Relaxed structures from a DFT study of W2N (R-3m)

They can include metastable forms and reference structures, such as a clean host or a free molecule. Learned potentials proposed many of the starting structures, and made any amorphous part.

A crystal (3 N and 6 W atoms), relaxed in rev-vdW-DF2:
9
Lattice="2.8565 0.0067 0.2524 -1.4225 2.477 -0.2524 1.499 -0.8654 15.6338" pbc="T T T"
W -0.864 1.848 0.975
N 0.436 1.097 2.58
W 1.742 1.999 4.067
W 0.109 1.286 6.27
N 2.839 -0.29 7.995
W 1.29 0.604 9.214
W 2.515 -0.102 11.669
N 0.964 0.793 12.905
W 2.263 0.043 14.509
